Relaxed structures from a DFT study of C at the Σ9 (221)[1-10] symmetric tilt grain boundary in fcc Ir

They can include metastable forms and reference structures, such as a clean host or a free molecule. Learned potentials proposed many of the starting structures, and made any amorphous part.

A periodic cell (CIr151), relaxed in r2SCAN with the first 24 atoms held:
152
Lattice="5.4376 8.1564 0 -5.4376 8.1564 0 0 0 24.9579" pbc="T T T"
Ir -3.399 6.175 0.545
Ir -0.68 6.175 0.545
Ir 2.039 6.175 0.545
Ir -0.68 14.331 0.545
Ir -4.758 8.354 1.165
Ir -2.039 8.355 1.165
Ir 0.68 8.355 1.165
Ir 3.399 8.355 1.165
Ir -0.68 2.534 1.722
Ir -3.399 10.689 1.722
Ir -0.68 10.69 1.722
Ir 2.039 10.69 1.722
Ir -2.039 6.612 23.236
Ir 0.68 6.612 23.236
Ir 3.399 6.612 23.236
Ir 0.68 14.768 23.236
Ir -0.68 4.277 23.792
Ir 2.039 4.277 23.792
Ir -0.68 12.433 23.792
Ir 2.039 12.433 23.792
Ir 0.68 2.096 24.413
Ir -2.039 10.253 24.413
Ir 0.68 10.253 24.413
Ir 3.399 10.253 24.413
Ir -2.036 4.754 2.403
Ir 0.68 4.753 2.408
Ir -2.039 12.914 2.421
Ir 0.679 12.912 2.405
Ir -3.397 7.018 3.053
Ir -0.678 7.019 3.054
Ir 2.039 7.018 3.054
Ir -0.679 15.175 3.054
Ir 0.68 1.135 3.673
Ir -2.038 9.29 3.675
Ir 0.682 9.292 3.672
Ir 3.398 9.291 3.678
Ir -0.679 3.389 4.305
Ir 2.031 3.38 4.312
Ir -0.67 11.534 4.311
Ir 2.043 11.544 4.3
Ir -2.039 5.658 4.973
Ir 0.681 5.662 4.979
Ir 3.398 5.655 4.968
Ir 0.679 13.814 4.966
Ir -3.397 7.941 5.603
Ir -0.677 7.943 5.601
Ir 2.044 7.944 5.605
Ir 4.756 7.941 5.599
Ir 0.682 2.025 6.241
Ir -2.039 10.187 6.238
Ir 0.684 10.179 6.24
Ir 3.401 10.183 6.236
Ir -0.68 4.276 6.875
Ir 2.043 4.283 6.872
Ir -0.681 12.433 6.874
Ir 2.035 12.435 6.869
Ir -2.036 6.558 7.498
Ir 0.698 6.571 7.514
Ir 3.401 6.569 7.52
Ir 0.656 14.713 7.491
Ir -3.403 8.818 8.182
Ir -0.672 8.826 8.171
Ir 2.052 8.807 8.204
Ir 4.747 8.821 8.155
Ir 0.676 2.922 8.796
Ir -2.043 11.08 8.783
Ir 0.68 11.077 8.787
Ir 3.388 11.057 8.787
Ir -3.405 5.214 9.42
Ir -0.67 5.196 9.412
Ir 2.059 5.247 9.418
Ir -0.701 13.355 9.39
Ir -4.697 7.454 10.085
Ir -2.011 7.461 10.079
Ir 0.678 7.457 10.071
Ir -0.73 1.512 10.73
Ir -3.37 9.707 10.745
Ir 2.022 9.7 10.748
Ir -0.674 9.682 10.763
Ir -2.027 3.857 11.274
Ir 0.684 3.874 11.289
Ir -2.06 12.032 11.27
Ir 0.683 12.009 11.283
C 4.864 7.913 11.569
Ir -0.676 6.037 11.939
Ir 2.025 6.016 11.931
Ir -0.721 14.133 11.946
Ir -3.374 6.011 11.953
Ir 0.707 2.041 13.033
Ir 0.677 10.147 13.028
Ir -2.034 10.151 13.021
Ir 3.375 10.184 13.029
Ir -3.384 7.966 13.646
Ir -0.676 7.968 13.633
Ir 2.035 7.97 13.619
Ir 4.767 7.988 13.588
Ir -2.036 5.641 14.223
Ir 0.682 5.645 14.212
Ir 3.389 5.638 14.216
Ir 0.681 13.8 14.22
Ir -0.68 3.407 14.885
Ir 2.039 3.41 14.881
Ir -0.678 11.564 14.885
Ir 2.039 11.566 14.882
Ir 0.678 1.139 15.53
Ir -2.036 9.299 15.535
Ir 0.682 9.298 15.539
Ir 3.405 9.296 15.528
Ir -3.401 7.025 16.16
Ir -0.674 7.025 16.157
Ir 2.047 7.031 16.155
Ir -0.677 15.179 16.171
Ir -2.039 4.768 16.789
Ir 0.682 4.769 16.786
Ir -2.037 12.925 16.781
Ir 0.681 12.925 16.784
Ir -0.679 2.494 17.453
Ir -3.397 10.654 17.456
Ir -0.679 10.655 17.454
Ir 2.04 10.653 17.457
Ir -4.757 8.368 18.084
Ir -2.038 8.369 18.083
Ir 0.682 8.37 18.084
Ir 3.4 8.368 18.084
Ir -3.399 6.122 18.721
Ir -0.678 6.122 18.719
Ir 2.042 6.123 18.719
Ir -0.679 14.277 18.735
Ir -2.038 3.875 19.356
Ir 0.68 3.875 19.354
Ir -2.038 12.029 19.354
Ir 0.682 12.031 19.356
Ir -0.679 1.591 19.983
Ir -3.398 9.748 19.983
Ir -0.678 9.747 19.983
Ir 2.04 9.748 19.985
Ir -4.756 7.48 20.656
Ir -2.039 7.48 20.653
Ir 0.681 7.479 20.654
Ir 3.398 7.48 20.655
Ir -3.397 5.222 21.281
Ir -0.679 5.222 21.279
Ir 2.039 5.221 21.279
Ir -0.68 13.377 21.276
Ir 0.681 2.946 21.902
Ir -2.038 11.103 21.904
Ir 0.68 11.103 21.904
Ir 3.399 11.103 21.903
Ir -3.398 8.838 22.554
Ir -0.679 8.837 22.555
Ir 2.04 8.838 22.556
Ir 4.759 8.838 22.556

A periodic cell (Ir152), relaxed in r2SCAN with the first 24 atoms held:
152
Lattice="5.4376 8.1564 0 -5.4376 8.1564 0 0 0 24.9579" pbc="T T T"
Ir -3.399 6.175 0.545
Ir -0.68 6.175 0.545
Ir 2.039 6.175 0.545
Ir -0.68 14.331 0.545
Ir -4.758 8.354 1.165
Ir -2.039 8.355 1.165
Ir 0.68 8.355 1.165
Ir 3.399 8.355 1.165
Ir -0.68 2.534 1.722
Ir -3.399 10.689 1.722
Ir -0.68 10.69 1.722
Ir 2.039 10.69 1.722
Ir -2.039 6.612 23.236
Ir 0.68 6.612 23.236
Ir 3.399 6.612 23.236
Ir 0.68 14.768 23.236
Ir -0.68 4.277 23.792
Ir 2.039 4.277 23.792
Ir -0.68 12.433 23.792
Ir 2.039 12.433 23.792
Ir 0.68 2.096 24.413
Ir -2.039 10.253 24.413
Ir 0.68 10.253 24.413
Ir 3.399 10.253 24.413
Ir -2.039 4.756 2.404
Ir 0.679 4.756 2.404
Ir -2.04 12.912 2.404
Ir 0.679 12.913 2.404
Ir -3.398 7.021 3.056
Ir -0.679 7.021 3.056
Ir 2.039 7.021 3.056
Ir -0.679 15.178 3.056
Ir 0.68 1.14 3.677
Ir -2.039 9.297 3.677
Ir 0.68 9.297 3.677
Ir 3.399 9.297 3.677
Ir -0.68 3.395 4.306
Ir 2.039 3.395 4.305
Ir -0.68 11.551 4.306
Ir 2.039 11.551 4.306
Ir -2.04 5.663 4.975
Ir 0.679 5.663 4.975
Ir 3.398 5.663 4.975
Ir 0.679 13.82 4.975
Ir -3.398 7.948 5.603
Ir -0.679 7.948 5.603
Ir 2.039 7.948 5.603
Ir 4.758 7.948 5.603
Ir 0.68 2.037 6.239
Ir -2.039 10.194 6.239
Ir 0.68 10.194 6.239
Ir 3.398 10.194 6.239
Ir -0.68 4.283 6.876
Ir 2.039 4.282 6.876
Ir -0.68 12.439 6.876
Ir 2.039 12.439 6.876
Ir -2.038 6.567 7.504
Ir 0.681 6.567 7.504
Ir 3.399 6.567 7.504
Ir 0.681 14.724 7.504
Ir -3.398 8.836 8.173
Ir -0.679 8.836 8.174
Ir 2.039 8.836 8.173
Ir 4.758 8.836 8.173
Ir 0.68 2.933 8.802
Ir -2.039 11.09 8.802
Ir 0.68 11.09 8.802
Ir 3.398 11.09 8.802
Ir -3.399 5.21 9.422
Ir -0.68 5.21 9.423
Ir 2.039 5.21 9.423
Ir -0.68 13.366 9.423
Ir -4.758 7.475 10.075
Ir -2.039 7.475 10.075
Ir 0.68 7.475 10.075
Ir 3.399 7.475 10.075
Ir -0.679 1.539 10.759
Ir -3.398 9.696 10.759
Ir -0.679 9.696 10.759
Ir 2.039 9.696 10.759
Ir -2.04 3.878 11.313
Ir 0.68 3.877 11.313
Ir -2.039 12.034 11.313
Ir 0.68 12.034 11.313
Ir -3.399 6.056 11.934
Ir -0.68 6.056 11.934
Ir 2.039 6.056 11.934
Ir -0.68 14.212 11.934
Ir 0.681 1.984 13.025
Ir -2.038 10.141 13.025
Ir 0.681 10.141 13.025
Ir 3.4 10.141 13.025
Ir -3.399 7.96 13.641
Ir -0.68 7.961 13.641
Ir 2.039 7.961 13.641
Ir 4.758 7.961 13.641
Ir -2.042 5.624 14.201
Ir 0.677 5.624 14.201
Ir 3.396 5.624 14.201
Ir 0.677 13.78 14.201
Ir -0.681 3.4 14.883
Ir 2.038 3.4 14.883
Ir -0.681 11.556 14.883
Ir 2.038 11.556 14.883
Ir 0.679 1.135 15.535
Ir -2.04 9.291 15.535
Ir 0.679 9.291 15.535
Ir 3.398 9.291 15.535
Ir -3.399 7.017 16.156
Ir -0.68 7.017 16.156
Ir 2.039 7.017 16.156
Ir -0.68 15.173 16.156
Ir -2.039 4.761 16.783
Ir 0.68 4.761 16.783
Ir -2.039 12.917 16.783
Ir 0.679 12.917 16.783
Ir -0.68 2.492 17.454
Ir -3.399 10.649 17.454
Ir -0.68 10.649 17.454
Ir 2.039 10.649 17.454
Ir -4.759 8.363 18.081
Ir -2.04 8.364 18.081
Ir 0.679 8.364 18.081
Ir 3.398 8.364 18.081
Ir -3.399 6.118 18.718
Ir -0.68 6.118 18.718
Ir 2.039 6.118 18.718
Ir -0.68 14.275 18.718
Ir -2.039 3.872 19.355
Ir 0.68 3.872 19.355
Ir -2.039 12.029 19.355
Ir 0.68 12.029 19.355
Ir -0.68 1.587 19.982
Ir -3.399 9.743 19.982
Ir -0.68 9.743 19.982
Ir 2.039 9.743 19.982
Ir -4.758 7.476 20.653
Ir -2.04 7.476 20.653
Ir 0.679 7.476 20.653
Ir 3.398 7.476 20.653
Ir -3.399 5.219 21.279
Ir -0.68 5.22 21.279
Ir 2.038 5.22 21.279
Ir -0.68 13.376 21.279
Ir 0.68 2.945 21.902
Ir -2.039 11.101 21.901
Ir 0.68 11.101 21.901
Ir 3.399 11.101 21.901
Ir -3.398 8.836 22.554
Ir -0.679 8.836 22.554
Ir 2.04 8.836 22.554
Ir 4.759 8.836 22.554

A slab (CIr152), relaxed in r2SCAN with the first 24 atoms held:
153
Lattice="5.4376 8.1564 0 -5.4376 8.1564 0 0 0 36.75" pbc="T T F"
Ir -2.041 6.624 16.655
Ir 0.678 6.623 16.655
Ir 3.397 6.624 16.655
Ir 0.678 14.78 16.655
Ir -0.682 4.281 17.218
Ir 2.037 4.28 17.218
Ir -0.681 12.437 17.218
Ir 2.037 12.437 17.218
Ir 0.678 2.099 17.826
Ir -2.041 10.255 17.826
Ir 0.678 10.255 17.826
Ir 3.397 10.255 17.826
Ir -3.401 6.177 18.92
Ir -0.682 6.177 18.92
Ir 2.037 6.177 18.92
Ir -0.681 14.333 18.92
Ir -4.76 8.358 19.527
Ir -2.041 8.359 19.527
Ir 0.678 8.359 19.527
Ir 3.397 8.359 19.527
Ir -0.682 2.546 20.09
Ir -3.401 10.701 20.09
Ir -0.681 10.702 20.09
Ir 2.037 10.702 20.09
C -3.398 9.361 5.494
Ir 0.562 1.924 6.431
Ir -1.921 10.079 6.432
Ir 0.7 10.109 6.509
Ir 3.38 10.11 6.51
Ir -3.399 7.882 6.957
Ir -0.62 7.895 7.098
Ir 2.039 7.918 7.091
Ir 4.699 7.894 7.098
Ir -2.041 5.726 7.695
Ir 0.681 5.694 7.711
Ir 3.393 5.695 7.711
Ir 0.678 13.883 7.696
Ir -0.681 3.453 8.201
Ir -0.681 11.608 8.2
Ir 2.037 11.603 8.221
Ir 2.038 3.418 8.266
Ir 0.681 1.144 8.96
Ir -2.04 9.301 8.96
Ir 0.681 9.306 8.969
Ir 3.399 9.305 8.971
Ir -3.398 7.033 9.579
Ir -0.682 7.01 9.606
Ir 2.039 7.004 9.613
Ir -0.677 15.165 9.606
Ir 0.679 4.736 10.2
Ir -2.048 4.756 10.204
Ir -2.037 12.891 10.199
Ir 0.69 12.911 10.204
Ir -0.683 2.491 10.851
Ir -3.399 10.639 10.859
Ir -0.676 10.648 10.851
Ir 2.039 10.652 10.862
Ir -4.763 8.373 11.483
Ir -2.038 8.374 11.483
Ir 0.678 8.376 11.478
Ir 3.396 8.375 11.479
Ir -3.4 6.122 12.141
Ir -0.678 6.122 12.144
Ir 2.038 6.123 12.149
Ir -0.684 14.278 12.145
Ir -2.037 3.881 12.763
Ir 0.681 3.879 12.764
Ir -2.041 12.035 12.764
Ir 0.677 12.038 12.763
Ir -0.682 1.598 13.401
Ir -3.4 9.755 13.402
Ir -0.68 9.755 13.401
Ir 2.038 9.754 13.401
Ir -4.758 7.482 14.066
Ir -2.043 7.483 14.065
Ir 0.678 7.478 14.07
Ir 3.397 7.478 14.071
Ir -3.4 5.229 14.696
Ir -0.681 5.226 14.697
Ir 2.037 5.224 14.696
Ir -0.682 13.382 14.697
Ir 0.679 2.955 15.319
Ir -2.04 11.112 15.319
Ir 0.679 11.112 15.317
Ir 3.398 11.112 15.317
Ir -3.4 8.848 15.961
Ir -0.68 8.847 15.96
Ir 2.038 8.846 15.959
Ir 4.755 8.848 15.959
Ir -2.041 4.769 20.785
Ir 0.678 4.768 20.785
Ir -2.041 12.925 20.785
Ir 0.678 12.925 20.785
Ir -3.399 7.034 21.428
Ir -0.681 7.034 21.427
Ir 2.038 7.034 21.427
Ir -0.681 15.19 21.428
Ir 0.677 1.147 22.05
Ir -2.041 9.303 22.05
Ir 3.396 9.303 22.05
Ir 0.678 9.303 22.05
Ir -0.682 3.4 22.675
Ir 2.037 3.4 22.676
Ir -0.681 11.556 22.675
Ir 2.037 11.556 22.676
Ir -2.04 5.675 23.345
Ir 0.679 5.675 23.345
Ir 3.397 5.675 23.345
Ir 0.679 13.831 23.345
Ir -3.398 7.962 23.982
Ir -0.68 7.961 23.983
Ir 2.039 7.961 23.983
Ir 4.758 7.962 23.983
Ir 0.679 2.046 24.601
Ir -2.04 10.202 24.601
Ir 0.679 10.202 24.601
Ir 3.397 10.202 24.601
Ir -0.682 4.299 25.269
Ir 2.037 4.298 25.269
Ir -0.682 12.455 25.269
Ir 2.037 12.455 25.269
Ir -2.04 6.569 25.885
Ir 0.679 6.569 25.885
Ir 3.398 6.569 25.885
Ir 0.679 14.725 25.885
Ir -3.397 8.82 26.548
Ir -0.678 8.82 26.548
Ir 2.041 8.82 26.549
Ir 4.76 8.82 26.548
Ir 0.68 2.929 27.143
Ir -2.039 11.085 27.143
Ir 0.68 11.085 27.143
Ir 3.399 11.085 27.143
Ir -3.398 5.223 27.783
Ir -0.679 5.223 27.783
Ir 2.04 5.223 27.783
Ir -0.679 13.38 27.783
Ir -4.759 7.516 28.537
Ir -2.04 7.516 28.537
Ir 0.678 7.516 28.538
Ir 3.397 7.516 28.537
Ir -0.683 1.63 29.047
Ir -3.401 9.787 29.047
Ir -0.683 9.787 29.047
Ir 2.036 9.786 29.047
Ir -2.041 3.847 29.662
Ir 0.678 3.847 29.662
Ir -2.041 12.003 29.662
Ir 0.678 12.003 29.662
Ir -3.399 6.022 30.244
Ir -0.68 6.022 30.244
Ir 2.039 6.022 30.244
Ir -0.68 14.178 30.244

A slab (CIr152), relaxed in r2SCAN with the first 24 atoms held:
153
Lattice="5.4376 8.1564 0 -5.4376 8.1564 0 0 0 36.75" pbc="T T F"
Ir -2.041 6.624 16.655
Ir 0.678 6.623 16.655
Ir 3.397 6.624 16.655
Ir 0.678 14.78 16.655
Ir -0.682 4.281 17.218
Ir 2.037 4.28 17.218
Ir -0.681 12.437 17.218
Ir 2.037 12.437 17.218
Ir 0.678 2.099 17.826
Ir -2.041 10.255 17.826
Ir 0.678 10.255 17.826
Ir 3.397 10.255 17.826
Ir -3.401 6.177 18.92
Ir -0.682 6.177 18.92
Ir 2.037 6.177 18.92
Ir -0.681 14.333 18.92
Ir -4.76 8.358 19.527
Ir -2.041 8.359 19.527
Ir 0.678 8.359 19.527
Ir 3.397 8.359 19.527
Ir -0.682 2.546 20.09
Ir -3.401 10.701 20.09
Ir -0.681 10.702 20.09
Ir 2.037 10.702 20.09
Ir 0.676 1.945 6.502
Ir -2.042 10.101 6.502
Ir 0.676 10.101 6.502
Ir 3.395 10.102 6.502
Ir -3.403 7.926 7.084
Ir -0.684 7.926 7.084
Ir 2.035 7.926 7.084
Ir 4.753 7.926 7.084
Ir -2.045 5.709 7.699
Ir 0.674 5.709 7.699
Ir 3.393 5.709 7.699
Ir 0.674 13.866 7.699
Ir -0.684 3.439 8.209
Ir 2.035 3.439 8.209
Ir -0.684 11.596 8.209
Ir 2.035 11.596 8.209
Ir 0.677 1.146 8.963
Ir -2.042 9.303 8.963
Ir 0.677 9.303 8.963
Ir 3.396 9.303 8.963
Ir -3.401 7.008 9.603
Ir -0.683 7.008 9.603
Ir 2.036 7.008 9.603
Ir -0.682 15.165 9.603
Ir -2.04 4.743 10.198
Ir 0.679 4.743 10.198
Ir -2.04 12.9 10.198
Ir 0.679 12.9 10.198
Ir -0.683 2.491 10.861
Ir -3.402 10.648 10.86
Ir -0.683 10.648 10.861
Ir 2.036 10.648 10.861
Ir -4.763 8.378 11.476
Ir -2.044 8.378 11.476
Ir 0.675 8.378 11.476
Ir 3.394 8.378 11.476
Ir -3.402 6.125 12.145
Ir -0.683 6.125 12.145
Ir 2.036 6.125 12.145
Ir -0.683 14.281 12.145
Ir -2.041 3.884 12.763
Ir 0.678 3.884 12.763
Ir -2.041 12.04 12.763
Ir 0.678 12.04 12.763
Ir -0.682 1.597 13.401
Ir -3.401 9.753 13.401
Ir -0.682 9.754 13.401
Ir 2.036 9.753 13.401
Ir -4.761 7.478 14.07
Ir -2.042 7.478 14.07
Ir 0.676 7.478 14.07
Ir 3.395 7.478 14.07
Ir -3.402 5.225 14.696
Ir -0.683 5.225 14.696
Ir 2.036 5.225 14.695
Ir -0.683 13.382 14.696
Ir 0.677 2.956 15.318
Ir -2.041 11.113 15.318
Ir 0.678 11.112 15.318
Ir 3.396 11.112 15.318
Ir -3.401 8.847 15.96
Ir -0.682 8.847 15.96
Ir 2.037 8.847 15.961
Ir 4.755 8.847 15.96
Ir -2.04 4.769 20.782
Ir 0.678 4.768 20.787
Ir -2.042 12.925 20.787
Ir 0.678 12.926 20.782
Ir -3.4 7.033 21.436
Ir -0.68 7.034 21.427
Ir 2.038 7.036 21.426
Ir -0.682 15.19 21.427
Ir 0.677 1.147 22.048
Ir -2.041 9.303 22.047
Ir 0.677 9.305 22.049
Ir 3.397 9.305 22.05
Ir -0.681 3.4 22.675
Ir 2.038 3.397 22.677
Ir -0.682 11.556 22.674
Ir 2.037 11.562 22.672
Ir -2.036 5.671 23.347
Ir 0.68 5.674 23.344
Ir 3.396 5.674 23.345
Ir 0.673 13.828 23.346
Ir -3.399 7.958 23.98
Ir -0.675 7.962 23.981
Ir 2.038 7.962 23.982
Ir 4.754 7.962 23.98
Ir 0.676 2.046 24.601
Ir -2.038 10.202 24.602
Ir 0.681 10.205 24.598
Ir 3.395 10.204 24.599
Ir -0.682 4.301 25.267
Ir 2.036 4.294 25.27
Ir -0.684 12.457 25.267
Ir 2.037 12.451 25.269
Ir -2.045 6.565 25.88
Ir 0.683 6.567 25.883
Ir 3.394 6.567 25.884
Ir 0.684 14.722 25.879
Ir -3.398 8.83 26.514
Ir -0.679 8.823 26.548
Ir 2.039 8.828 26.547
Ir 4.757 8.825 26.547
Ir 0.673 11.092 27.141
Ir 3.406 11.092 27.142
Ir 0.687 2.916 27.155
Ir -2.049 11.074 27.156
Ir -3.4 5.2 27.783
Ir -0.678 5.233 27.792
Ir 2.039 5.207 27.776
Ir -0.681 13.387 27.791
Ir -4.829 7.507 28.481
Ir -1.969 7.507 28.481
Ir 0.694 7.517 28.551
Ir 3.382 7.519 28.552
Ir -0.722 1.641 29.047
Ir -0.642 9.798 29.047
Ir 2.037 9.798 29.051
Ir -3.402 9.786 29.177
Ir 0.657 3.833 29.669
Ir -2.039 3.872 29.666
Ir -2.017 11.987 29.667
Ir 0.678 12.03 29.665
C -3.401 7.98 29.915
Ir 2.039 6.014 30.241
Ir -0.623 6 30.27
Ir -3.398 6.065 30.301
Ir -0.738 14.157 30.27

A slab (CIr152), relaxed in r2SCAN with the first 24 atoms held:
153
Lattice="5.4376 8.1564 0 -5.4376 8.1564 0 0 0 36.75" pbc="T T F"
Ir -2.041 6.624 16.655
Ir 0.678 6.623 16.655
Ir 3.397 6.624 16.655
Ir 0.678 14.78 16.655
Ir -0.682 4.281 17.218
Ir 2.037 4.28 17.218
Ir -0.681 12.437 17.218
Ir 2.037 12.437 17.218
Ir 0.678 2.099 17.826
Ir -2.041 10.255 17.826
Ir 0.678 10.255 17.826
Ir 3.397 10.255 17.826
Ir -3.401 6.177 18.92
Ir -0.682 6.177 18.92
Ir 2.037 6.177 18.92
Ir -0.681 14.333 18.92
Ir -4.76 8.358 19.527
Ir -2.041 8.359 19.527
Ir 0.678 8.359 19.527
Ir 3.397 8.359 19.527
Ir -0.682 2.546 20.09
Ir -3.401 10.701 20.09
Ir -0.681 10.702 20.09
Ir 2.037 10.702 20.09
C -3.396 10.354 5.287
Ir 0.613 1.953 6.428
Ir -1.971 10.109 6.43
Ir 0.685 10.102 6.504
Ir 3.397 10.1 6.504
Ir -3.398 7.888 7.095
Ir -0.658 7.903 7.077
Ir 2.039 7.923 7.086
Ir 4.74 7.904 7.079
Ir -2.036 5.709 7.699
Ir 0.684 5.699 7.711
Ir 3.393 5.701 7.711
Ir 0.674 13.865 7.7
Ir -0.682 3.45 8.215
Ir -0.678 11.606 8.213
Ir 2.039 11.59 8.206
Ir 2.039 3.448 8.275
Ir 0.69 1.148 8.938
Ir -2.045 9.304 8.937
Ir 0.677 9.3 8.966
Ir 3.405 9.3 8.965
Ir -3.397 7.021 9.594
Ir -0.681 7.014 9.603
Ir 2.04 7.005 9.608
Ir -0.676 15.17 9.603
Ir -2.041 4.743 10.2
Ir 0.677 4.74 10.206
Ir -2.032 12.896 10.206
Ir 0.686 12.899 10.201
Ir -0.681 2.489 10.855
Ir -3.397 10.64 10.858
Ir -0.676 10.645 10.855
Ir 2.04 10.645 10.859
Ir -4.761 8.369 11.496
Ir -2.038 8.369 11.497
Ir 0.677 8.375 11.477
Ir 3.399 8.375 11.477
Ir -3.399 6.118 12.132
Ir -0.678 6.122 12.143
Ir 2.039 6.124 12.148
Ir -0.682 14.278 12.143
Ir -2.039 3.881 12.766
Ir 0.681 3.879 12.765
Ir -2.039 12.036 12.765
Ir 0.681 12.037 12.767
Ir -0.68 1.598 13.399
Ir -3.399 9.756 13.4
Ir -0.681 9.754 13.4
Ir 2.039 9.752 13.401
Ir -4.757 7.48 14.069
Ir -2.042 7.481 14.069
Ir 0.679 7.477 14.07
Ir 3.398 7.477 14.07
Ir -3.4 5.225 14.698
Ir -0.681 5.225 14.696
Ir 2.037 5.225 14.697
Ir -0.681 13.382 14.697
Ir 0.679 2.955 15.318
Ir -2.039 11.112 15.318
Ir 0.679 11.111 15.318
Ir 3.397 11.112 15.319
Ir -3.4 8.848 15.966
Ir -0.68 8.846 15.961
Ir 2.038 8.846 15.96
Ir 4.756 8.847 15.961
Ir -2.041 4.768 20.785
Ir 0.678 4.768 20.785
Ir -2.041 12.925 20.785
Ir 0.678 12.925 20.785
Ir -3.399 7.034 21.427
Ir -0.681 7.034 21.427
Ir 2.038 7.034 21.427
Ir -0.681 15.191 21.427
Ir 0.677 1.147 22.05
Ir -2.041 9.303 22.05
Ir 0.678 9.303 22.05
Ir 3.396 9.303 22.05
Ir -0.682 3.399 22.675
Ir 2.037 3.4 22.676
Ir -0.681 11.556 22.675
Ir 2.037 11.556 22.676
Ir -2.04 5.675 23.345
Ir 0.679 5.675 23.345
Ir 3.398 5.675 23.345
Ir 0.679 13.831 23.345
Ir -3.398 7.961 23.982
Ir -0.68 7.961 23.983
Ir 2.039 7.961 23.983
Ir 4.758 7.961 23.982
Ir 0.679 2.046 24.601
Ir -2.04 10.202 24.601
Ir 0.679 10.202 24.601
Ir 3.397 10.202 24.601
Ir -0.682 4.298 25.269
Ir 2.037 4.298 25.269
Ir -0.682 12.455 25.269
Ir 2.037 12.455 25.269
Ir -2.039 6.568 25.885
Ir 0.679 6.568 25.885
Ir 3.398 6.568 25.885
Ir 0.679 14.725 25.885
Ir -3.397 8.82 26.548
Ir -0.678 8.82 26.548
Ir 2.041 8.82 26.548
Ir 4.76 8.82 26.548
Ir 0.68 2.929 27.143
Ir -2.039 11.085 27.143
Ir 0.68 11.085 27.143
Ir 3.399 11.085 27.143
Ir -3.398 5.223 27.783
Ir -0.679 5.223 27.783
Ir 2.04 5.223 27.783
Ir -0.679 13.379 27.783
Ir -4.759 7.516 28.537
Ir -2.04 7.516 28.537
Ir 0.678 7.516 28.537
Ir 3.397 7.516 28.537
Ir -0.683 1.63 29.046
Ir -3.401 9.786 29.046
Ir -0.683 9.786 29.046
Ir 2.036 9.786 29.047
Ir -2.041 3.846 29.662
Ir 0.678 3.846 29.662
Ir -2.041 12.003 29.662
Ir 0.678 12.003 29.662
Ir -3.399 6.022 30.244
Ir -0.68 6.022 30.244
Ir 2.039 6.022 30.244
Ir -0.68 14.178 30.244
